Relaxed point defects in AgAlTeS (Cc)

Each is one defect in a periodic cell, named by the atoms that it adds and removes. Nearby atoms may have rearranged, and its site needn't be the most stable one. Unless it was free, the lattice is the bulk crystal's, which may come from another functional.

One Ag vacancy (Ag15Al16S16Te16), relaxed in r2SCAN+rVV10:
63
Lattice="-8.5031 -8.5352 -0.0127 -8.5031 8.5352 -0.0127 25.0162 0 -11.0832" pbc="T T T"
Al 16.852 -3.384 -11.078
Ag 20.768 -3.009 -11.078
Al 16.857 5.237 -11.074
Te 8.43 -0.986 -9.911
S 16.639 -5.201 -9.772
Te 12.654 -5.414 -9.749
Te 16.908 -1.139 -9.736
S 12.413 -0.865 -9.715
S 20.917 -0.859 -9.7
Te 12.669 3.117 -9.717
S 16.667 3.423 -9.696
Ag 6.117 -1.273 -8.423
Al 10.554 -0.93 -8.394
Ag 10.213 2.979 -8.381
Al 6.377 3.347 -8.394
Ag 10.279 -5.563 -8.323
Ag 14.517 -1.279 -8.311
Al 14.861 3.358 -8.318
Al 10.602 7.608 -8.345
Te 6.409 -7.39 -6.954
Te 2.154 -3.144 -6.986
Te 10.639 -3.126 -6.977
S 10.403 0.849 -6.955
Te 6.399 1.129 -6.99
S 6.155 -3.373 -6.95
S 1.898 0.847 -6.937
S 6.141 5.108 -6.948
Ag 3.997 -7.258 -5.553
Al 4.343 -3.327 -5.564
Ag -0.25 -2.98 -5.579
Al 8.596 0.917 -5.581
Ag 4.023 1.266 -5.552
Al 4.328 5.179 -5.572
Ag 8.263 -3.009 -5.535
Al 0.094 0.913 -5.547
Te 0.155 -5.408 -4.213
S 4.164 -5.119 -4.16
Te -4.097 -1.15 -4.206
Te 4.373 -1.13 -4.154
S -0.103 -0.876 -4.153
S 8.392 -0.86 -4.163
Te 0.154 3.122 -4.171
S 4.128 3.395 -4.157
Ag -2.243 -5.55 -2.801
Ag -6.497 -1.26 -2.796
Al -1.918 -0.91 -2.761
Al -6.158 3.36 -2.801
Al -1.914 7.608 -2.789
Ag 2.005 -1.124 -2.667
Ag -2.241 2.908 -2.74
Al 2.344 3.309 -2.728
S -6.363 -3.386 -1.399
Te -1.853 -3.152 -1.414
Te -10.347 -3.145 -1.443
S -10.617 0.861 -1.407
Te -6.095 1.153 -1.423
S -6.374 5.154 -1.415
S -2.02 0.823 -1.332
Te -6.255 -7.324 -1.211
Al -12.456 0.919 -0.059
Al -3.863 0.911 -0.053
Ag -12.751 -2.996 -0.041
Ag -8.5 1.29 -0.015
